Relaxed structures: amorphous SiO2/HfO2 with an oxide layer of 75% Tm and 25% Pa

Each slab has the added oxide between SiO2 below and HfO2 above. Learned potentials melted, quenched and relaxed it. DFT then relaxed only its middle, for up to 12 steps.

A slab (Hf24O110Pa2Si24Tm6), relaxed in r2SCAN:
166
Lattice="10.5 0 0 0 10.5 0 0 0 29" pbc="T T F"
O 4.05 3.231 5.076
O 6.595 4.036 5.148
O 1.349 4.02 5.328
O 7.47 6.649 5.339
O 6.12 1.372 5.485
O 5.039 7.69 5.494
O 3.249 5.728 5.559
Si 5.555 2.891 5.66
O 9.084 4.483 5.747
O 6.96 9.418 5.695
Si 2.902 4.169 5.808
Si 7.578 5.099 5.913
Si 6.583 7.89 5.975
O 8.576 0.774 6.167
Si 0.034 3.964 6.313
Si 3.808 7.034 6.323
Si 7.029 0.372 6.421
O 2.605 8.134 6.432
O 0.008 2.388 6.7
O 0.534 10.145 6.665
Si 9.966 0.881 6.977
O 5.448 2.96 7.267
Si 1.488 8.949 7.318
O 2.979 3.756 7.399
O 6.995 5.216 7.448
O 0.316 5.029 7.504
O 6.71 7.757 7.599
O 4.504 6.445 7.697
O 0.514 7.755 7.874
O 6.599 0.377 8.046
Si 4.164 3.02 8.224
Si 6.077 6.374 8.166
O 2.411 9.719 8.404
O 9.461 0.794 8.507
Si 0.559 6.25 8.515
O 3.743 1.508 8.632
O 2.023 5.942 9.134
Si 3.389 0.137 9.384
O 4.164 4.064 9.466
Si 6.382 0.504 9.634
O 9.876 6.079 9.616
O 6.149 6.359 9.766
O 4.936 10.197 9.879
Si 9.358 0.5 10.103
O 6.252 2.088 10.125
Si 2.981 5.032 10.055
O 7.913 4.228 10.161
O 7.787 10.397 10.287
O 2.461 0.438 10.661
Si 8.89 5.41 10.734
O 10.471 9.924 10.741
O 9.625 1.849 10.876
O 3.812 6.144 10.908
Si 6.868 3.321 11.026
O 2.171 4.155 11.145
Si 5.423 5.999 11.181
O 5.835 4.472 11.589
O 8.285 6.708 11.561
Si 1.319 10.314 11.643
O 9.698 4.675 11.937
O 5.468 7.16 12.309
O 7.515 2.593 12.352
O 1.498 6.349 12.458
O 2.062 9.118 12.465
Si 1.974 4.775 12.649
Tm 7.171 8.437 12.693
Tm 9.982 2.561 12.776
O 6.589 10.468 12.764
O 0.977 0.852 12.86
Tm 9.986 6.565 13.033
Tm 3.254 7.42 13.121
Si 7.193 1.298 13.38
O 1.072 3.82 13.532
O 3.329 5.11 13.493
O 8.718 0.998 13.95
O 8.862 8.106 13.907
O 6.278 1.97 14.526
Tm 2.079 10.418 14.557
O 4.237 9.54 14.702
O 6.444 7.911 14.765
O 5.329 4.403 14.903
O 9.514 5.806 14.924
O 1.847 8.183 14.984
O 3.261 1.763 15.172
Pa 3.49 3.898 15.487
Si 5.114 8.432 15.536
O 8.942 2.969 15.701
O 4.074 7.138 15.658
Hf 8.28 7.373 15.738
Hf 6.824 3.46 15.927
Hf 9.075 0.749 16.028
O 1.27 3.252 15.981
O 1.899 5.713 16.025
O 0.671 0.66 16.107
Si 2.458 7.235 16.145
Tm 5.032 0.811 16.186
O 7.151 5.584 16.306
O 8.545 9.258 16.331
Pa 10.297 4.609 16.499
O 7.154 0.955 16.693
O 5.246 2.863 16.865
O 5.591 9.19 16.872
O 9.457 6.576 17.428
Hf 1.744 1.87 17.508
O 3.384 0.664 17.67
O 2.405 7.691 17.675
O 3.004 3.593 17.795
O 9.097 0.467 18.094
O 8.274 4.04 18.055
Hf 7.288 9.813 18.139
O 0.356 3.468 18.326
Hf 7.124 5.705 18.308
O 7.418 7.707 18.311
O 5.484 4.938 18.906
O 5.797 0.154 19.119
O 1.204 1.054 19.216
Hf 3.867 4.094 19.522
Hf 9.354 7.457 19.456
O 0.367 8.811 19.516
Hf 3.94 0.345 19.597
O 0.391 6.154 19.613
Hf 1.961 7.463 19.577
Hf 9.492 3.909 19.682
Hf 10.03 0.26 19.781
O 8.386 9.313 20.044
O 2.977 5.739 20.131
O 8.306 5.686 20.085
O 8.863 2.144 20.192
O 3.446 2.22 20.168
O 3.048 9.142 20.16
O 4.4 0.457 21.809
O 9.648 0.458 21.802
O 4.397 3.953 21.809
O 9.646 3.955 21.804
O 4.395 7.452 21.803
O 9.644 7.453 21.798
O 1.87 0.456 22.003
O 7.117 0.453 21.999
O 1.867 3.954 22.003
O 7.116 3.952 22.002
O 1.863 7.454 21.992
O 7.114 7.453 21.992
Hf 2.983 2.206 22.294
Hf 8.232 2.203 22.287
Hf 2.981 5.706 22.287
Hf 8.23 5.704 22.281
Hf 2.981 9.203 22.285
Hf 8.23 9.203 22.279
Hf 0.394 0.453 23.39
Hf 5.645 0.451 23.394
Hf 0.392 3.954 23.392
Hf 5.644 3.952 23.395
Hf 0.392 7.454 23.384
Hf 5.644 7.451 23.387
O 1.537 2.204 23.817
O 4.346 2.206 23.773
O 6.789 2.2 23.813
O 9.595 2.206 23.764
O 1.536 5.707 23.811
O 4.345 5.707 23.765
O 6.789 5.704 23.809
O 9.593 5.709 23.76
O 1.538 9.201 23.809
O 4.347 9.202 23.759
O 6.79 9.199 23.809
O 9.596 9.205 23.755

A slab (Hf24O110Pa2Si24Tm6), relaxed in r2SCAN:
166
Lattice="10.5 0 0 0 10.5 0 0 0 28" pbc="T T F"
O 5.556 5.339 5.135
O 2.915 6.08 5.162
O 3.831 10.454 5.175
O 4.749 7.971 5.256
O 6.627 9.704 5.278
O 1.243 9.675 5.409
Si 4.431 6.442 5.641
O 7.293 3.114 5.687
O 9.223 9.119 5.677
Si 5.069 9.499 5.714
O 1.045 4.351 5.796
O 0.517 7.113 5.794
Si 2.395 0.167 5.973
O 1.891 1.73 6.027
O 9.864 2.401 6.099
Si 6.113 4.17 6.133
Si 1.555 5.878 6.051
Si 0.204 8.68 6.186
Si 7.862 9.688 6.355
Si 0.844 2.901 6.532
O 4.822 3.277 6.606
Si 8.362 2.306 6.665
O 8.015 0.734 6.844
O 4.457 6.346 7.255
O 5.171 9.845 7.313
O 6.718 4.893 7.472
O 2.683 10.059 7.459
O 1.917 5.953 7.633
O 7.599 8.615 7.57
O 0.293 8.938 7.793
O 8.348 3.036 8.136
O 0.941 3.118 8.146
Si 4.509 2.993 8.185
Si 3.371 5.82 8.317
Si 4.021 10.445 8.295
O 3.85 1.557 8.384
Si 7.117 3.914 8.716
O 3.652 4.265 8.735
O 5.886 2.928 9.034
Si 7.726 8.568 9.19
Si 0.243 8.942 9.396
O 6.806 7.288 9.556
O 3.6 6.649 9.656
O 9.268 8.312 9.685
O 3.958 9.674 9.686
Si 0.849 3.138 9.764
O 0.35 10.448 9.924
O 7.429 4.774 10.045
O 1.606 8.302 10.056
O 7.155 9.818 10.067
O 1.846 1.977 10.33
O 9.886 2.732 10.377
O 1.282 4.574 10.373
Si 6.945 6.176 10.695
Si 2.902 9.035 10.73
Si 1.196 0.708 11.083
Si 3.981 6.553 11.201
O 5.488 6.027 11.426
O 8.074 1.223 11.627
Si 7.115 10.418 11.604
O 8.106 6.612 11.732
O 3.799 8.095 11.714
O 2.409 10.272 11.684
Si 9.438 2.064 11.821
Si 1.482 4.881 11.971
O 2.903 5.753 12.089
O 5.691 0.209 12.246
O 0.148 1.039 12.241
O 10.249 8.312 12.527
O 0.184 5.621 12.579
O 1.796 3.484 12.689
Si 8.737 7.934 12.685
O 7.715 9.241 12.658
O 9.418 3.188 12.941
Hf 8.809 5.052 13.418
O 7.021 4.296 13.644
Tm 4.135 0.156 13.694
O 8.526 7.081 14.042
O 2.407 1.303 14.289
O 2.171 8.34 14.383
Tm 3.612 6.723 14.54
Tm 0.375 7.117 14.451
Pa 1.432 3.207 14.75
O 2.011 5.292 14.709
O 5.063 1.704 14.904
O 5.029 9.03 14.894
O 7.652 1.533 15.11
O 0.013 1.589 15.132
Hf 6.31 3.279 15.141
O 9.809 5.056 15.111
Tm 7.092 9.969 15.12
Tm 1.219 10.186 15.194
O 4.902 4.984 15.271
O 9.969 8.895 15.329
Hf 9.069 1.775 16.518
O 2.736 3.069 16.549
O 7.975 3.62 16.591
O 3.317 6.942 16.685
O 3.078 10.204 16.751
O 0.504 6.882 16.927
O 8.351 10.242 16.858
O 0.077 3.366 16.99
O 8.465 6.961 17.044
O 5.833 10.288 16.98
Tm 4.36 1.495 17.06
O 5.516 3.375 17.144
O 5.773 6.962 17.123
Hf 9.551 5.224 17.196
Hf 4.581 5.29 17.238
Hf 4.487 8.663 17.216
O 0.469 10.354 17.207
Hf 9.686 8.653 17.342
O 8.209 1.727 18.446
Pa 1.681 3.237 18.484
O 2.949 5.117 18.492
Hf 1.82 6.868 18.482
Hf 6.986 3.366 18.585
Hf 7.13 6.937 18.614
Hf 1.858 10.305 18.603
Hf 7.09 10.43 18.607
O 2.981 1.517 18.717
O 8.193 5.07 18.729
O 3.008 8.542 18.685
O 0.403 5.193 18.936
O 8.223 8.699 18.863
O 5.732 1.583 19.039
O 5.685 5.159 19.02
O 0.478 8.533 19.026
O 5.667 8.696 19.002
O 0.489 1.6 19.108
O 1.593 3.368 20.702
O 6.843 3.368 20.7
O 1.595 6.868 20.704
O 6.844 6.87 20.702
O 1.597 10.363 20.707
O 6.845 10.366 20.703
O 4.317 3.376 20.896
O 9.566 3.367 20.894
O 4.315 6.878 20.898
O 9.567 6.871 20.898
O 4.317 10.373 20.897
O 9.569 10.367 20.897
Hf 0.182 1.618 21.185
Hf 5.432 1.624 21.183
Hf 0.182 5.119 21.185
Hf 5.432 5.127 21.184
Hf 0.186 8.619 21.189
Hf 5.434 8.625 21.186
Hf 2.846 3.374 22.286
Hf 8.094 3.367 22.285
Hf 2.846 6.875 22.29
Hf 8.097 6.869 22.287
Hf 2.849 10.372 22.291
Hf 8.098 10.367 22.287
O 1.551 1.624 22.659
O 3.992 1.625 22.709
O 6.799 1.622 22.659
O 9.242 1.618 22.709
O 1.55 5.124 22.66
O 3.993 5.126 22.71
O 6.8 5.122 22.658
O 9.242 5.116 22.708
O 1.555 8.619 22.665
O 3.998 8.626 22.717
O 6.805 8.62 22.66
O 9.247 8.62 22.715

A slab (Hf24O110Pa2Si24Tm6), relaxed in r2SCAN:
166
Lattice="10.5 0 0 0 10.5 0 0 0 29" pbc="T T F"
O 7.792 6.409 5.312
O 9.318 0.576 5.426
O 5.131 6.697 5.42
O 0.735 9.336 5.45
O 4.4 3.028 5.502
O 6.5 4.325 5.465
O 9.634 3.344 5.596
O 1.735 3.892 5.687
O 2.828 7.731 5.709
O 7.236 1.981 5.751
O 10.344 5.91 5.803
Si 6.416 5.857 5.887
Si 8.843 1.992 6.086
Si 5.953 2.95 6.067
O 9.013 8.357 6.066
Si 0.259 4.372 6.207
Si 9.833 9.723 6.162
Si 9.035 6.769 6.268
Si 2.049 9.017 6.307
Si 3.193 3.701 6.415
O 2.794 10.474 6.415
Si 3.943 6.858 6.523
O 3.531 5.275 6.896
O 3.059 2.506 7.538
O 6.294 5.914 7.516
O 9.304 1.963 7.655
O 5.747 2.725 7.656
Si 2.815 0.906 7.767
O 0.318 4.396 7.834
O 8.743 6.346 7.84
O 4.352 7.884 7.759
O 1.593 8.544 7.79
O 9.842 10.011 7.762
Si 10.226 0.905 8.489
O 1.346 0.961 8.458
Si 7.461 5.685 8.618
O 3.918 0.04 8.653
O 7.516 4.09 8.935
Si 4.179 8.939 9.017
Si 6.272 3.055 9.145
Si 0.617 4.939 9.327
O 1.207 6.446 9.271
Si 1.467 8.033 9.319
O 7.148 6.744 9.788
O 5.552 8.864 9.847
O 5.01 3.781 9.892
O 2.934 8.398 9.934
O 9.754 0.716 10.009
O 6.752 1.859 10.141
O 1.71 4.034 10.176
O 9.769 4.866 10.231
O 0.304 8.757 10.178
O 8.132 9.136 10.262
Si 6.859 8.183 10.47
Si 9.587 9.722 10.648
Si 5.057 4.211 11.447
O 6.103 5.397 11.609
Si 6.48 1.554 11.742
Si 1.945 4.238 11.783
Si 9.71 5.104 11.86
O 3.585 4.656 12.002
O 8.726 6.401 12.021
O 5.671 0.258 12.066
O 6.614 7.835 12.096
O 0.812 5.379 12.227
O 9.643 9.969 12.229
O 5.745 2.965 12.29
Si 7.159 6.296 12.456
O 7.845 1.543 12.73
O 9.06 3.969 12.759
O 1.866 3.089 12.879
Si 8.781 0.258 13.378
Tm 5.665 9.541 13.841
O 3.428 9.814 13.763
O 7.063 5.625 13.912
O 0.444 8.235 14.133
O 7.759 9.809 14.126
O 9.982 0.923 14.238
Tm 7.576 3.493 14.162
Tm 3.15 3.788 14.445
Pa 1.591 9.971 14.436
O 2.689 5.962 14.695
O 5.371 7.746 14.949
O 5.155 2.82 15.008
O 2.572 1.593 15.084
O 9.206 6.553 15.36
Pa 0.616 6.697 15.552
Tm 0.28 2.281 15.722
O 8.921 3.48 15.825
Tm 7.125 6.767 15.801
O 2.293 8.345 15.837
O 1.608 3.956 15.931
Hf 3.933 6.85 15.93
O 5.521 10.366 15.97
Hf 4.277 1.418 16.06
O 5.363 5.392 16.067
O 0.929 0.059 16.426
O 0.111 5.369 17.541
O 7.386 5.5 17.527
O 0.431 7.908 17.512
O 6.931 8.114 17.534
O 3.894 2.804 17.594
O 3.399 5.438 17.564
O 3.601 0.177 17.719
O 3.85 8.113 17.662
O 0.147 2.739 17.826
O 7.054 2.977 17.789
Hf 5.49 4.376 17.837
Hf 1.918 9.34 17.842
Hf 8.89 4.171 17.897
Hf 5.423 9.384 17.909
Hf 1.813 4.239 18.033
O 8.792 0.576 18.984
O 5.633 0.511 19.085
O 1.633 0.408 19.189
Hf 3.672 1.623 19.291
O 5.543 5.705 19.279
Hf 0.069 6.884 19.264
Hf 7.283 6.977 19.252
Hf 10.48 1.477 19.382
Hf 7.199 1.729 19.351
O 8.922 5.66 19.413
Tm 3.605 6.761 19.351
O 1.7 5.629 19.507
O 2.073 2.949 19.666
O 8.901 3.049 19.738
O 1.873 8.287 19.666
O 5.503 8.331 19.736
O 5.297 2.974 19.759
O 8.917 8.164 19.773
O 0.156 1.868 21.409
O 3.653 1.869 21.409
O 7.154 1.87 21.41
O 0.156 7.12 21.401
O 3.657 7.121 21.401
O 7.158 7.121 21.402
O 0.156 4.395 21.599
O 3.653 4.395 21.596
O 7.155 4.397 21.598
O 0.156 9.647 21.599
O 3.661 9.648 21.598
O 7.159 9.65 21.595
Hf 1.904 3.278 21.891
Hf 5.404 3.281 21.888
Hf 8.904 3.28 21.89
Hf 1.908 8.532 21.881
Hf 5.409 8.532 21.882
Hf 8.906 8.532 21.884
Hf 0.157 0.615 22.992
Hf 3.659 0.616 22.992
Hf 7.158 0.616 22.992
Hf 0.157 5.868 22.986
Hf 3.655 5.868 22.984
Hf 7.156 5.869 22.986
O 1.904 1.909 23.367
O 5.401 1.913 23.365
O 8.908 1.911 23.365
O 1.907 4.719 23.416
O 5.404 4.723 23.41
O 8.905 4.721 23.413
O 1.905 7.161 23.354
O 5.406 7.164 23.356
O 8.909 7.162 23.358
O 1.909 9.966 23.412
O 5.411 9.969 23.414
O 8.904 9.967 23.416

A slab (Hf24O110Pa2Si24Tm6), relaxed in r2SCAN:
166
Lattice="10.5 0 0 0 10.5 0 0 0 29" pbc="T T F"
O 3.676 7.601 5.056
O 3.082 10.198 5.189
O 2.661 4.949 5.346
O 5.307 5.463 5.271
O 2.122 2.226 5.352
O 0.123 4.007 5.548
O 5.762 9.239 5.562
Si 3.829 6.07 5.653
Si 4.127 9.036 5.735
O 0.396 0.261 5.78
O 7.866 4.524 5.805
O 7.292 7.121 5.796
Si 1.979 0.696 5.928
O 8.884 2.026 5.905
Si 1.704 3.715 5.909
O 8.358 9.813 5.859
Si 9.169 3.607 6.23
Si 6.698 5.622 6.152
Si 7.172 8.71 6.229
Si 9.377 0.523 6.358
O 3.804 6.419 7.236
O 4.008 9.13 7.351
O 2.336 0.606 7.523
O 1.901 3.538 7.512
O 6.119 5.39 7.704
O 9.402 3.874 7.815
O 7.287 8.563 7.862
O 9.405 0.626 7.985
O 8.967 6.445 8.099
Si 3.455 10.267 8.347
Si 4.685 5.792 8.427
Si 9.754 5.168 8.72
O 0.86 5.498 8.772
Si 8.414 7.812 8.773
O 4.608 0.813 8.87
Si 2.023 4.331 8.899
O 3.589 4.758 9.104
O 9.493 8.928 9.134
O 7.296 0.315 9.193
Si 8.855 10.435 9.32
O 5.13 6.756 9.636
O 2.919 9.562 9.693
Si 5.875 0.679 9.867
O 1.514 3.339 10.069
O 9.228 4.903 10.239
O 7.609 7.596 10.17
O 6.056 2.198 10.463
Si 6.261 6.944 10.776
O 9.293 0.269 10.863
O 5.55 10.072 10.938
O 1.707 0.887 11.1
Si 2.459 9.934 11.186
O 6.854 5.505 11.321
Si 1.794 2.477 11.396
Si 8.351 4.882 11.597
O 1.504 8.689 11.634
Si 6.472 2.628 11.938
O 3.249 2.909 11.9
O 7.957 3.329 12.033
O 5.603 7.528 12.117
Si 9.132 10.279 12.394
O 0.758 2.867 12.59
O 5.493 3.785 12.57
O 3.333 9.969 12.583
O 8.969 5.599 12.883
O 7.753 9.597 12.861
Tm 5.556 9.661 12.908
O 6.481 1.439 13.022
O 10.057 9.124 13.114
Si 4.001 3.468 13.205
O 9.481 1.101 13.31
O 3.673 4.972 13.729
Tm 5.797 5.878 13.716
Pa 1.626 8.659 13.737
Si 0.218 2.035 13.896
O 1.127 6.634 14.17
O 4.063 2.408 14.37
O 6.438 8.047 14.501
Tm 7.701 2.37 14.575
O 3.478 8.034 14.639
O 1.377 1.216 14.655
O 9.815 3.111 14.748
Tm 9.956 5.309 14.735
O 6.846 4.381 14.958
Pa 8.479 8.761 15.022
O 7.919 0.221 15.316
Tm 2.745 5.93 15.496
O 0.257 9.077 15.53
O 4.956 6.115 15.757
O 8.769 6.787 15.814
Tm 3.192 1.363 15.936
O 4.893 10.295 15.877
Hf 5.078 8.268 16.066
O 6.517 2.283 16.429
O 0.96 4.982 16.401
Hf 5.71 4.21 16.693
O 3.701 3.281 16.902
O 7.07 8.721 16.905
O 2.24 7.564 16.97
Hf 6.807 0.412 17.063
Hf 0.925 9.017 17.463
O 2.056 0.237 17.669
O 6.876 5.368 17.799
O 8.537 0.613 17.974
Si 0.635 4.751 18
Hf 8.369 6.824 17.959
O 4.665 8.319 18.029
O 9.67 8.334 18.041
O 4.228 5.494 18.132
O 9.661 5.337 18.311
O 1.128 3.269 18.474
O 5.79 0.342 18.825
Hf 3.143 3.707 18.828
O 5.616 3.43 18.858
O 1.778 5.548 18.914
Hf 3.027 7.154 18.874
O 1.86 8.682 19.313
O 7.037 7.167 19.518
Hf 5.643 5.547 19.594
Hf 2.323 0.205 19.747
O 3.505 1.884 19.673
Hf 5.732 8.811 19.731
Hf 8.867 0.608 19.899
O 0.358 0.164 20.137
Hf 5.664 1.873 20.119
O 4.522 7.155 20.212
O 7.608 2.108 20.322
O 7.539 9.696 20.422
O 4.083 4.452 20.496
O 4.049 9.781 20.454
O 2.264 0.558 22.047
O 5.764 0.561 22.041
O 9.255 0.56 22.044
O 2.266 5.81 22.051
O 5.768 5.813 22.053
O 9.257 5.811 22.055
O 2.268 3.281 22.24
O 5.765 3.284 22.245
O 9.264 3.285 22.243
O 2.267 8.531 22.243
O 5.77 8.531 22.246
O 9.266 8.531 22.243
Hf 0.517 4.398 22.532
Hf 4.017 4.398 22.534
Hf 7.515 4.401 22.537
Hf 0.516 9.646 22.528
Hf 4.019 9.645 22.527
Hf 7.516 9.647 22.527
Hf 2.266 1.809 23.63
Hf 5.765 1.807 23.63
Hf 9.263 1.81 23.629
Hf 2.268 7.061 23.635
Hf 5.769 7.06 23.64
Hf 9.266 7.061 23.639
O 0.509 0.513 24
O 4.018 0.511 24
O 7.511 0.514 24.001
O 0.518 5.764 24.007
O 4.017 5.763 24.009
O 7.514 5.764 24.017
O 0.517 2.954 24.052
O 4.014 2.953 24.059
O 7.514 2.956 24.059
O 0.517 8.207 24.057
O 4.017 8.206 24.057
O 7.519 8.209 24.062

A slab (Hf24O110Pa2Si24Tm6), relaxed in r2SCAN:
166
Lattice="10.5 0 0 0 10.5 0 0 0 29" pbc="T T F"
O 2.317 4.683 5.004
O 4.77 3.497 5.198
O 10.159 4.002 5.167
O 4.715 6.122 5.275
O 7.372 3.883 5.557
Si 3.841 4.795 5.597
O 1.594 2.268 5.778
Si 1.159 3.825 5.793
O 6.919 7.622 5.809
O 6.469 1.469 6.03
Si 6.066 3.047 6.081
Si 8.874 3.632 6.118
O 2.811 0.039 6.151
O 8.157 9.908 6.151
Si 5.41 7.195 6.285
O 8.982 2.022 6.412
O 4.389 8.449 6.353
O 9.612 7.793 6.565
Si 7.846 0.887 6.707
Si 8.081 8.376 6.692
Si 2.26 1.358 6.927
Si 3.17 9.232 7.044
O 3.602 4.779 7.196
O 1.856 8.238 7.21
O 1.033 4.197 7.38
O 8.996 4.578 7.441
O 3.384 2.216 7.739
O 5.712 3.369 7.653
Si 0.318 7.854 7.686
O 5.585 6.609 7.8
O 1.217 0.791 8.03
Si 4.162 3.597 8.138
O 7.768 0.681 8.293
Si 10.361 4.846 8.294
O 7.567 8.204 8.252
O 3.718 9.927 8.42
O 0.245 6.421 8.46
O 10.392 9.069 8.662
Si 6.568 7.146 8.97
Si 0.404 0.005 9.263
Si 8.155 1.511 9.623
O 7.945 3.135 9.599
O 4.009 4.148 9.61
O 7.436 5.892 9.645
O 9.708 1.016 9.823
O 5.564 8.106 9.823
Si 4.29 9.141 9.805
O 9.992 4.563 9.858
Si 8.324 4.601 10.217
O 3.048 8.245 10.35
O 1.193 10.026 10.608
O 7.034 1.104 10.718
O 4.691 10.395 10.736
Si 4.117 4.008 11.216
Si 5.531 1.111 11.343
O 4.463 2.386 11.39
Si 1.85 8.697 11.368
O 8.416 4.661 11.819
O 5.432 4.783 11.77
O 2.713 4.393 11.906
O 0.883 7.486 11.874
Tm 0.796 5.211 12.303
O 2.651 9.238 12.672
O 5.842 1.131 12.911
O 6.727 8.952 12.854
Pa 6.83 4.858 13.442
O 2.157 1.212 13.614
O 8.371 7.027 13.809
O 9.412 10.202 13.78
Tm 7.35 0.126 13.974
Tm 4.189 2.042 13.954
O 0.286 3.611 13.969
Si 6.994 7.873 13.972
Si 2.586 10.157 13.994
O 5.417 3.753 14.338
O 0.76 6.081 14.266
Tm 10.331 8.155 14.264
O 5.884 6.74 14.383
Tm 0.21 1.172 14.672
O 7.98 3.75 14.716
O 4.039 10.384 14.673
O 1.337 9.658 14.889
Si 0.643 4.689 15.157
O 7.032 8.857 15.346
O 6.335 1.321 15.61
O 2.154 4.216 15.679
O 3.736 2.121 16.049
O 9.298 0.437 16.447
Hf 6.957 3.113 16.385
O 9.905 8.147 16.436
O 1.144 1.91 16.546
O 10.248 4.893 16.482
Si 2.438 2.904 16.593
Tm 5.487 6.993 16.646
O 6.015 4.864 16.851
O 4.378 8.818 16.858
Pa 4.808 0.227 16.951
Hf 8.237 9.157 16.97
O 8.459 2.748 17.616
O 7.24 7.386 17.781
O 3.007 3.411 18.044
O 6.739 10.215 17.967
Hf 10.213 1.216 18.103
O 5.964 2.715 18.234
O 4.245 6.29 18.238
O 1.443 6.542 18.21
O 1.141 10.11 18.242
Hf 0.317 8.229 18.343
Hf 10.354 5.056 18.497
Hf 4.861 4.432 18.608
O 3.757 0.629 18.697
O 0.421 3.094 18.673
O 9.152 9.473 18.771
O 9.501 6.894 19.128
O 8.66 4.655 19.503
Hf 7.603 2.89 19.561
O 8.92 1.327 19.71
Hf 7.601 6.555 19.654
Hf 2.809 6.643 19.771
Hf 2.52 10.013 19.813
Hf 2.069 3.21 19.867
O 3.684 8.401 19.872
Hf 7.534 10.197 19.864
O 6.29 4.876 20.044
O 3.577 4.68 20.145
O 1.176 8.327 20.228
O 1.435 1.314 20.295
O 6.431 1.307 20.348
O 1.063 4.94 20.256
O 6.789 8.327 20.301
O 2.395 3.087 21.92
O 7.645 3.084 21.923
O 2.39 6.594 21.918
O 7.642 6.583 21.922
O 2.397 10.086 21.916
O 7.648 10.079 21.924
O 5.122 3.086 22.117
O 10.369 3.087 22.112
O 5.117 6.586 22.114
O 10.366 6.588 22.112
O 5.122 10.085 22.117
O 10.371 10.086 22.111
Hf 0.987 1.337 22.401
Hf 6.237 1.335 22.41
Hf 0.983 4.839 22.402
Hf 6.234 4.837 22.408
Hf 0.986 8.337 22.4
Hf 6.235 8.335 22.407
Hf 3.65 3.085 23.504
Hf 8.902 3.084 23.505
Hf 3.647 6.587 23.502
Hf 8.9 6.585 23.504
Hf 3.65 10.084 23.502
Hf 8.905 10.083 23.503
O 2.358 1.338 23.873
O 4.798 1.335 23.93
O 7.611 1.337 23.879
O 10.051 1.334 23.925
O 2.355 4.841 23.873
O 4.795 4.836 23.93
O 7.608 4.837 23.878
O 10.048 4.836 23.927
O 2.357 8.342 23.874
O 4.798 8.333 23.93
O 7.608 8.335 23.88
O 10.05 8.336 23.927
